Relaxed point defects in MgHg3S4 (P-43m)

Each is one defect in a periodic cell, named by the atoms that it adds and removes. Nearby atoms may have rearranged, and its site needn't be the most stable one. Unless it was free, the lattice is the bulk crystal's, which may come from another functional.

One interstitial Cu atom (CuHg24Mg8S32), relaxed in r2SCAN+rVV10 with the lattice free:
65
Lattice="11.7096 -0.0352 0 -0.0353 11.6405 0 0 0 11.8016" pbc="T T T"
Hg 8.824 2.894 0.038
Hg 8.71 8.693 0.038
Mg 5.843 5.821 0.063
Mg 11.691 5.767 0.063
S 7.301 1.338 1.431
S 1.254 1.601 1.356
S 4.379 4.417 1.443
S 1.446 7.206 1.443
S 4.571 10.022 1.356
S 10.232 10.25 1.431
S 10.308 4.356 1.518
S 7.225 7.232 1.518
Hg 2.93 -0.009 1.837
Hg 5.905 2.925 2.798
Hg 11.629 8.663 2.798
Hg 8.785 -0.026 3.009
Hg 2.912 5.811 3.011
Hg 8.767 5.794 2.986
Hg 11.614 2.95 3.211
Hg 5.92 8.638 3.211
Cu 2.93 -0.009 4.47
S 4.529 1.399 4.526
S 7.211 4.368 4.457
S 10.323 7.22 4.457
S 1.295 10.223 4.526
S 10.243 1.358 4.587
S 1.457 4.421 4.586
S 4.367 7.202 4.586
S 7.291 10.23 4.587
Hg 8.698 2.925 5.946
Mg 5.83 5.764 5.936
Mg -0.006 5.859 5.936
Hg 8.836 8.663 5.946
Mg 5.887 -0.008 5.997
Hg 2.982 2.864 5.956
Hg 2.842 8.759 5.956
Mg 11.647 11.596 5.997
S 10.251 4.42 7.324
S 7.283 7.168 7.324
S 1.424 1.401 7.383
S 7.257 1.42 7.417
S 4.467 4.352 7.396
S 1.357 7.271 7.396
S 4.4 10.222 7.383
S 10.277 10.168 7.417
Hg 8.785 -0.026 8.84
Hg 11.661 2.903 8.804
Hg 2.912 5.811 8.76
Hg 5.873 8.685 8.804
Hg 2.93 -0.009 8.895
Hg 8.767 5.794 8.902
Hg 5.875 2.899 8.986
Hg 11.659 8.688 8.986
S 10.264 1.413 10.345
S 1.348 4.479 10.32
S 4.477 7.144 10.32
S 7.269 10.174 10.345
S 4.422 1.377 10.467
S 7.282 4.409 10.47
S 10.252 7.179 10.47
S 1.403 10.246 10.467
Hg 2.909 3.057 11.65
Hg 2.915 8.565 11.65
Mg 11.64 0.014 11.769
Mg 5.894 11.574 11.769

Na in place of one Hg atom (Hg17Mg6NaS24, charge +1), relaxed in r2SCAN+rVV10:
48
Lattice="-5.8302 -5.8302 5.8302 -5.8302 5.8302 5.8302 -5.8302 0 -11.6603" pbc="T T T"
S -7.185 -1.346 -10.278
S -10.296 4.41 -7.099
S -7.376 1.25 -7.031
Hg -8.761 -2.634 -5.963
Mg -11.476 -0.152 -5.973
Mg -5.938 -0.114 -5.71
Hg -8.797 2.815 -5.718
S -10.947 -3.662 -4.77
S -12.432 -2.161 -4.822
S -4.5 1.409 -4.475
S -10.338 1.303 -4.372
S -7.296 -1.515 -4.261
Hg -3.104 -0.193 -3.139
Hg -11.703 2.897 -2.995
Hg -8.767 -0.004 -2.847
Hg -5.86 -2.955 -2.742
Hg -14.871 0.299 -2.507
Na -11.752 -2.826 -2.346
S -7.175 1.443 -1.459
S -4.399 -1.416 -1.348
S -13.065 1.481 -1.312
S -10.351 4.326 -1.331
S -7.238 -4.423 -1.203
S -10.22 -1.166 -1.179
Hg -8.843 -2.824 0.032
Mg -5.788 0.065 0.009
Hg -8.76 2.726 -0.005
Mg -11.68 0.124 0.196
S -4.378 1.563 1.325
S -7.185 -1.39 1.366
S -7.242 4.326 1.357
S -13.182 -1.353 1.452
S -10.238 1.467 1.59
Hg -2.782 0.258 2.732
Hg -5.809 -2.952 2.813
Hg -11.614 -2.862 2.877
Hg -8.608 0.002 2.895
Hg -5.834 2.925 2.926
Hg -14.313 -0.346 3.409
S -7.307 -4.561 4.056
S -4.319 -1.348 4.069
S -10.21 -1.354 4.378
S -7.136 1.359 4.472
Hg -8.714 -3.036 5.477
Mg -5.99 -5.701 5.719
Hg -8.608 2.953 5.777
Mg -11.583 -0.057 5.929
S -10.077 1.365 7.195

Na in place of one Hg atom (Hg35Mg12NaS48, charge -1), relaxed in r2SCAN+rVV10:
96
Lattice="5.8302 11.6603 5.8302 5.8302 5.8302 -11.6603 -5.8302 11.6603 -5.8302" pbc="T T T"
Hg 2.907 11.668 -14.561
Hg 0.002 14.601 -14.573
Hg 2.861 17.543 -14.627
S 1.424 16.08 -13.066
S 4.399 18.888 -13.058
Mg 0.004 11.658 -11.659
Hg 2.912 14.561 -11.659
Mg 5.809 17.487 -11.658
Hg 2.872 20.446 -11.696
Mg 5.824 23.325 -11.654
Hg 2.963 8.783 -11.621
Mg -0.004 17.448 -11.627
S 4.448 10.3 -10.309
S 7.221 18.897 -10.256
S 1.407 13.063 -10.247
S -1.41 16.049 -10.215
S 4.416 16.073 -10.239
S 1.416 18.89 -10.248
S 4.425 21.909 -10.245
Hg 2.969 11.617 -8.792
Hg 2.923 23.326 -8.752
Hg 2.96 5.875 -8.704
Hg 0.044 8.749 -8.741
Na 5.83 8.764 -8.721
Hg 8.695 11.623 -8.706
Hg -2.904 11.673 -8.737
Hg 5.826 14.549 -8.742
Hg 0.012 14.55 -8.726
Hg 2.917 17.496 -8.737
Hg 8.733 17.497 -8.748
Hg 5.827 20.414 -8.737
S 4.449 7.175 -7.179
S 1.437 10.259 -7.233
S 7.225 10.322 -7.166
S -1.398 13.064 -7.226
S 4.413 13.067 -7.222
S 1.409 16.085 -7.23
S 7.234 16.072 -7.244
S 4.431 18.892 -7.225
S 10.243 18.887 -7.244
S 1.411 21.911 -7.242
S 7.237 21.906 -7.238
S 4.428 24.733 -7.235
Hg 2.965 8.698 -5.877
Hg 2.916 2.925 -5.832
Mg -0.004 5.828 -5.815
Hg -2.907 8.758 -5.828
Mg 0.013 11.651 -5.834
Mg 5.836 11.694 -5.782
Hg -2.966 14.524 -5.787
Hg 2.914 14.574 -5.828
Hg 8.746 14.563 -5.833
Mg -0.017 17.482 -5.83
Mg 5.84 17.482 -5.819
Hg 2.92 20.41 -5.829
S -4.464 13.023 -4.473
S 1.403 7.247 -4.423
S -1.408 10.264 -4.426
S 4.404 10.261 -4.412
S 1.393 13.082 -4.413
S 7.235 13.107 -4.378
S -1.437 16.089 -4.43
S 4.411 16.09 -4.411
S 10.238 16.078 -4.425
S 1.404 18.892 -4.435
S 7.255 18.89 -4.43
S 4.429 21.905 -4.415
Hg 0.003 2.917 -2.893
Hg 2.911 5.838 -2.929
Hg 5.831 8.749 -2.938
Hg 0.004 8.768 -2.942
Hg 2.903 11.669 -2.915
Hg -0.051 14.578 -2.913
Hg 5.819 14.604 -2.881
Hg 2.907 17.504 -2.902
Hg -0.013 20.394 -2.93
S 1.423 4.425 -1.414
S 4.426 7.244 -1.413
S -1.405 7.267 -1.436
S 1.4 10.262 -1.405
S 4.411 13.068 -1.394
S 1.392 16.081 -1.414
S 7.236 16.092 -1.396
S -1.404 18.898 -1.415
S 4.433 18.902 -1.409
S 1.416 21.884 -1.445
Mg -0.005 5.852 -0.034
Hg 2.908 8.745 -0.01
Mg 5.831 11.657 0.002
Hg 2.901 14.584 0.005
Mg 0.004 23.285 -0.029
S 1.412 7.24 1.398
S 4.411 10.254 1.401
S 7.236 13.067 1.409
S 4.411 16.076 1.419
S 1.408 18.907 1.406

Na in place of one Hg atom (Hg35Mg12NaS48, atomic moments summing to 0.7 μB), relaxed in r2SCAN+rVV10:
96
Lattice="5.8302 11.6603 5.8302 5.8302 5.8302 -11.6603 -5.8302 11.6603 -5.8302" pbc="T T T"
Hg 2.907 11.669 -14.561
Hg 0.003 14.608 -14.57
S 1.426 16.09 -13.063
S 4.405 18.894 -13.06
Mg 0.008 11.67 -11.657
Hg 2.913 14.576 -11.657
Mg 5.817 17.495 -11.656
Hg 2.887 20.453 -11.689
Hg 2.961 8.79 -11.617
Mg -0.003 17.468 -11.623
Mg 5.828 23.337 -11.65
S 4.44 10.31 -10.301
S 7.23 18.906 -10.252
S 1.412 13.078 -10.242
S -1.412 16.058 -10.212
S 4.422 16.078 -10.237
S 1.427 18.901 -10.24
S 4.433 21.916 -10.237
Hg 2.966 11.634 -8.783
Hg 2.961 5.878 -8.697
Hg 0.04 8.755 -8.74
Na 5.84 8.774 -8.717
Hg 8.709 11.64 -8.701
Hg -2.903 11.674 -8.739
Hg 0.017 14.568 -8.726
Hg 5.832 14.562 -8.738
Hg 2.925 17.501 -8.735
Hg 8.736 17.499 -8.747
Hg 5.834 20.417 -8.733
Hg 2.928 23.331 -8.749
S 4.434 7.191 -7.17
S 1.433 10.267 -7.231
S 7.244 10.33 -7.163
S -1.397 13.075 -7.234
S 4.415 13.079 -7.221
S 1.417 16.092 -7.229
S 7.24 16.079 -7.241
S 4.432 18.9 -7.226
S 10.238 18.896 -7.246
S 1.417 21.919 -7.239
S 7.238 21.912 -7.237
S 4.427 24.743 -7.235
Hg 2.956 8.721 -5.86
Hg 2.917 2.931 -5.83
Mg -0.002 5.839 -5.814
Hg -2.906 8.762 -5.828
Mg 0.012 11.668 -5.827
Mg 5.847 11.703 -5.785
Hg -2.949 14.547 -5.798
Hg 2.919 14.585 -5.823
Hg 8.752 14.574 -5.828
Mg -0.008 17.496 -5.83
Mg 5.842 17.49 -5.818
Hg 2.925 20.417 -5.829
S -4.441 13.037 -4.479
S 1.406 7.256 -4.411
S -1.404 10.265 -4.422
S 4.411 10.269 -4.407
S 1.402 13.092 -4.406
S 7.245 13.116 -4.374
S -1.427 16.099 -4.425
S 4.415 16.094 -4.406
S 10.241 16.088 -4.421
S 1.413 18.903 -4.431
S 7.257 18.897 -4.423
S 4.431 21.913 -4.414
Hg -2.964 11.717 -2.965
Hg 0.001 2.923 -2.893
Hg 2.914 5.845 -2.92
Hg 0.002 8.775 -2.93
Hg 5.839 8.759 -2.932
Hg 2.91 11.677 -2.91
Hg -0.04 14.589 -2.908
Hg 5.823 14.607 -2.881
Hg 2.909 17.507 -2.902
Hg -0.005 20.405 -2.932
S 1.42 4.433 -1.412
S -1.41 7.274 -1.434
S 4.427 7.255 -1.415
S 1.409 10.266 -1.405
S 4.413 13.078 -1.394
S 1.399 16.089 -1.41
S 7.237 16.095 -1.395
S -1.397 18.915 -1.412
S 4.431 18.909 -1.41
S 1.42 21.892 -1.443
Mg -0.007 5.865 -0.023
Hg 2.914 8.753 -0.005
Mg 5.835 11.668 0.004
Hg 2.905 14.591 0.007
Mg 0.009 23.3 -0.027
S 1.421 7.252 1.406
S 4.415 10.261 1.404
S 7.241 13.078 1.416
S 4.413 16.084 1.421
S 1.414 18.918 1.414

One S vacancy (Hg24Mg8S31), relaxed in r2SCAN+rVV10:
63
Lattice="11.6603 0 0 0 11.6603 0 0 0 11.6603" pbc="T T T"
Mg 0.05 5.773 0.005
Mg 5.819 5.766 0.023
Hg 3.002 8.733 0.077
Hg 2.433 2.409 0.488
S 4.343 4.271 1.3
S 7.183 1.414 1.418
S 10.235 4.378 1.398
S 1.417 7.231 1.413
S 7.185 7.279 1.418
S 10.295 10.221 1.411
S 4.332 10.36 1.449
Hg 2.433 0.484 2.413
Hg 3.056 5.82 2.781
Hg 8.711 11.644 2.809
Hg 8.698 5.874 2.869
Hg 5.743 8.883 2.914
Hg 5.729 2.969 2.973
Hg 0.081 8.738 2.995
Hg 11.461 3.25 3.254
S 1.509 10.435 4.223
S 4.343 1.295 4.276
S 10.235 1.393 4.382
S 7.259 4.412 4.417
S 10.286 7.209 4.407
S 4.424 7.25 4.395
S 7.293 10.253 4.42
S 1.559 4.461 4.466
Hg 2.902 8.836 5.72
Mg 0.05 0.001 5.777
Mg 5.819 0.019 5.771
Hg 3.056 2.777 5.824
Mg 5.827 5.826 5.831
Hg 8.768 8.715 5.827
Hg 8.698 2.865 5.878
Mg 0.082 5.853 5.858
S 1.417 1.409 7.235
S 10.286 4.403 7.213
S 7.249 7.239 7.243
S 10.307 10.234 7.208
S 4.427 10.255 7.212
S 7.185 1.414 7.284
S 4.424 4.391 7.255
S 1.509 7.254 7.259
Hg 3.002 0.072 8.737
Hg 0.081 2.99 8.742
Hg 8.768 5.822 8.719
Hg 0.065 8.745 8.749
Hg 5.797 8.743 8.747
Hg 8.765 11.637 8.691
Hg 2.902 5.715 8.84
Hg 5.743 2.91 8.887
S 10.295 1.407 10.225
S 10.307 7.203 10.238
S 1.498 10.235 10.239
S 7.273 10.229 10.233
S 7.293 4.415 10.257
S 4.427 7.208 10.259
S 4.332 1.445 10.365
S 1.509 4.219 10.439
Mg 11.611 11.526 11.53
Hg 8.711 2.805 11.648
Hg 8.765 8.687 11.641
Mg 5.812 11.628 11.633

P in place of one S atom (Hg18Mg6PS23, charge +1), loosely relaxed in r2SCAN+rVV10:
48
Lattice="-5.8302 -5.8302 5.8302 -5.8302 5.8302 5.8302 -5.8302 0 -11.6603" pbc="T T T"
Hg -8.833 0.096 -8.631
S -7.5 1.589 -7.131
Hg -8.474 -2.607 -6.123
Mg -5.925 0.216 -5.936
Mg -11.699 -0.007 -5.731
Hg -8.851 3.13 -5.646
S -7.176 -1.3 -4.453
S -4.325 1.376 -4.5
S -10.322 1.477 -4.368
S -13.016 -1.47 -4.286
P -10.541 -5.309 -3.659
Hg -11.589 -3.194 -3.041
Hg -5.67 -2.743 -3.025
Hg -11.853 2.934 -2.975
Hg -14.576 -0.079 -2.871
Hg -8.84 0.023 -2.936
Hg -2.86 0.077 -2.864
S -10.563 4.967 -1.995
S -10.244 -1.493 -1.52
S -7.147 1.34 -1.527
S -4.329 -1.39 -1.413
S -13.074 1.362 -1.346
Hg -8.72 -2.901 -0.092
Mg -11.536 -0.064 -0.072
Mg -5.789 -0.052 -0.016
Hg -8.337 2.584 0.241
S -1.779 -1.495 1.437
S -12.891 -1.416 1.412
S -7.227 -1.424 1.395
S -10.214 1.415 1.367
S -4.481 1.427 1.413
S -7.244 4.44 1.422
Hg -13.997 0.579 2.537
Hg -11.481 -2.954 2.873
Hg -5.859 -2.973 2.868
Hg -8.722 -0.054 2.929
Hg -5.783 2.933 2.975
S -10.187 -1.454 4.442
S -7.219 1.369 4.418
S -7.202 -4.405 4.511
S -4.535 -1.462 4.484
S -12.812 1.559 4.451
S -4.51 4.485 4.486
Mg -11.629 -0.068 5.807
Hg -8.87 2.703 5.769
Hg -8.709 -2.92 5.936
Mg -6.064 5.634 5.936
S -10.281 1.292 7.303

P in place of one S atom (Hg18Mg6PS23, charge +3), loosely relaxed in r2SCAN+rVV10:
48
Lattice="-5.8302 -5.8302 5.8302 -5.8302 5.8302 5.8302 -5.8302 0 -11.6603" pbc="T T T"
S -6.973 -0.915 -9.921
P -5.09 0.044 -9.498
Hg -8.892 0.394 -8.409
S -7.42 1.682 -6.952
Hg -8.66 -2.389 -6.054
Mg -5.946 0.15 -5.849
Hg -9.268 3.061 -5.741
S -4.369 1.395 -4.48
S -12.906 -1.632 -4.366
S -7.159 -1.401 -4.385
S -10.39 1.405 -4.292
Hg -11.497 -3.457 -3.051
Hg -14.186 -0.112 -2.918
Hg -8.75 -0.038 -2.905
Hg -2.799 0.131 -2.943
Hg -11.583 2.733 -2.549
S -10.353 4.93 -1.842
S -10.42 -1.475 -1.663
S -7.196 1.393 -1.515
S -4.277 -1.338 -1.428
S -7.117 -4.146 -1.202
S -13.197 1.448 -1.188
Mg -11.669 -0.108 -0.06
Mg -5.822 -0.038 -0.069
Hg -9.022 -2.671 -0.018
Hg -8.507 2.54 0.24
S -13.105 -1.545 1.32
S -7.288 -1.387 1.329
S -4.406 1.354 1.341
S -7.33 4.466 1.282
S -10.278 1.31 1.409
Hg -5.856 -2.968 2.652
Hg -5.807 2.956 2.652
Hg -11.509 -2.961 2.871
Hg -11.476 2.982 2.896
Hg -8.623 -0.053 3.019
Hg -13.444 0.037 3.025
S -4.591 -1.377 4.326
S -7.244 -4.24 4.371
S -10.282 -1.356 4.413
S -7.115 1.482 4.377
Mg -6.082 5.635 5.426
Hg -8.962 2.633 5.552
Hg -8.807 -2.817 5.887
Mg -5.906 -0.025 5.888
Mg -11.583 0.07 5.917
S -10.054 1.342 7.349
S -10.275 -1.348 10.007

P in place of one S atom (Hg18Mg6PS23, charge +2, atomic moments summing to 0.6 μB), relaxed in r2SCAN+rVV10:
48
Lattice="-5.8302 -5.8302 5.8302 -5.8302 5.8302 5.8302 -5.8302 0 -11.6603" pbc="T T T"
S -7.316 1.388 -7.333
S -10.224 -1.582 -7.022
Mg -5.822 0.003 -5.972
Mg -11.648 -0.039 -5.818
Hg -8.485 2.817 -5.555
Hg -8.643 -3.184 -5.546
P -10.124 -5.071 -4.974
S -7.209 -1.407 -4.53
S -4.488 1.408 -4.503
S -10.257 1.463 -4.477
Hg -8.696 0.031 -3.039
Hg -3.07 0.007 -2.962
Hg -11.569 3.12 -3.039
Hg -14.352 0.367 -2.901
Hg -5.75 2.868 -2.842
Hg -11.963 -2.594 -2.638
S -10.139 4.571 -1.575
S -10.077 -1.48 -1.502
S -4.443 -1.441 -1.411
S -7.25 1.396 -1.444
S -12.786 1.528 -1.409
S -15.819 -0.673 -0.671
Hg -8.801 2.961 -0.162
Mg -11.425 0.005 -0.1
Mg -0.655 -0.117 -0.045
Mg -5.86 -0.034 -0.026
Hg -8.67 -3.015 0.051
S -12.817 -1.379 1.367
S -7.228 -1.441 1.42
S -10.156 1.456 1.38
S -7.331 4.457 1.384
S -1.722 -1.549 1.497
S -4.482 1.377 1.454
Hg -6.31 2.623 2.623
Hg -14.36 0.129 2.774
Hg -11.614 2.957 2.817
Hg -8.759 -0.045 2.88
Hg -5.837 -2.847 3.025
Hg -3.164 -0.109 3.048
S -7.452 -4.341 4.343
S -10.248 -1.385 4.429
S -12.981 1.435 4.381
S -7.291 1.383 4.499
Mg -11.674 -0.034 5.831
Hg -8.995 2.745 5.847
Hg -8.861 -2.908 5.89
S -7.335 -1.368 7.251
S -10.375 1.311 7.39

One Mg vacancy (Hg24Mg7S32), relaxed in r2SCAN+rVV10:
63
Lattice="11.6603 0 0 0 11.6603 0 0 0 11.6603" pbc="T T T"
Mg 5.978 0 0
Mg 0.149 5.83 0
Mg 5.738 5.83 0
Hg 2.98 8.935 0.034
Hg 8.723 8.867 0.169
S 1.484 0.739 0.739
S 10.251 4.433 1.307
S 10.334 10.364 1.297
S 4.34 4.355 1.397
S 7.222 7.201 1.401
S 1.436 7.354 1.39
S 7.272 1.468 1.468
S 4.663 10.21 1.45
Hg 2.98 11.627 2.725
Hg 2.855 5.869 2.838
Hg 11.485 8.815 2.845
Hg 8.723 11.492 2.793
Hg 8.773 5.846 2.879
Hg 5.821 2.954 2.954
Hg 5.869 8.612 3.049
Hg 11.209 3.144 3.144
S 1.436 10.271 4.306
S 10.251 1.307 4.433
S 4.34 1.397 4.355
S 1.417 4.375 4.375
S 7.283 4.424 4.424
S 10.277 7.228 4.433
S 4.352 7.197 4.464
S 7.222 10.26 4.459
Mg 0.149 0 5.83
Mg 5.738 0 5.83
Hg 8.773 2.879 5.846
Mg 0.086 5.83 5.83
Mg 5.848 5.83 5.83
Hg 2.855 8.823 5.791
Hg 8.773 8.781 5.814
Hg 2.855 2.838 5.869
S 7.222 1.401 7.201
S 10.277 4.433 7.228
S 4.352 4.464 7.197
S 7.283 7.237 7.237
S 10.251 10.353 7.227
S 1.417 7.285 7.285
S 4.34 10.263 7.305
S 1.436 1.39 7.354
Hg 11.209 8.516 8.516
Hg 5.869 3.049 8.612
Hg 5.821 8.706 8.706
Hg 11.485 2.845 8.815
Hg 2.855 5.791 8.823
Hg 8.773 5.814 8.781
Hg 2.98 0.034 8.935
Hg 8.723 0.169 8.867
S 4.663 1.45 10.21
S 7.272 10.193 10.193
S 1.436 4.306 10.271
S 7.222 4.459 10.26
S 4.34 7.305 10.263
S 10.334 1.297 10.364
S 10.251 7.227 10.353
S 1.484 10.922 10.922
Hg 8.723 2.793 11.492
Hg 2.98 2.725 11.627

One interstitial H atom (HHg18Mg6S24, charge +1), loosely relaxed in r2SCAN+rVV10:
49
Lattice="-5.8302 -5.8302 5.8302 -5.8302 5.8302 5.8302 -5.8302 0 -11.6603" pbc="T T T"
S -7.237 -1.385 -10.244
S -7.265 1.408 -7.245
Hg -8.611 -2.739 -6.013
Mg -5.828 0.04 -5.829
Hg -8.806 2.875 -5.832
S -10.442 -4.123 -4.61
S -7.225 -1.375 -4.41
S -10.243 1.384 -4.397
S -4.395 1.396 -4.419
H -9.661 -4.909 -3.838
Hg -11.656 2.907 -2.975
Hg -8.723 -0.004 -2.882
Hg -2.887 -0.025 -2.903
Hg -11.842 -2.735 -2.773
S -7.183 -4.326 -1.363
S -16.079 -1.398 -1.401
S -10.249 -1.374 -1.38
S -4.417 -1.378 -1.392
S -13.054 1.422 -1.423
S -7.239 1.455 -1.431
S -10.279 4.398 -1.391
Mg -0.06 -0.009 -0.059
Mg -11.66 0.044 0.023
Mg -5.845 0.038 -0.013
Hg -8.775 -2.881 0.059
Hg -8.737 2.862 0.064
S -13.08 -1.424 1.379
S -7.25 -1.366 1.401
S -10.243 1.4 1.45
S -4.437 1.456 1.385
S -7.237 4.446 1.384
Hg -2.944 0.042 2.847
Hg -11.591 -2.935 2.895
Hg -5.85 -2.866 2.902
Hg -5.83 2.945 2.898
Hg -11.585 2.975 2.881
Hg -8.716 -0.005 2.969
Hg -14.125 -0.413 3.381
S -7.258 -4.376 4.394
S -10.284 -1.371 4.42
S -4.445 -1.339 4.386
S -7.233 1.459 4.416
Hg -8.766 -2.89 5.801
Mg -5.846 0.038 5.828
Hg -8.74 2.932 5.827
Mg -11.616 0.064 5.883
S -7.289 -1.356 7.212
S -10.229 1.472 7.278
Hg -8.775 0.025 8.762
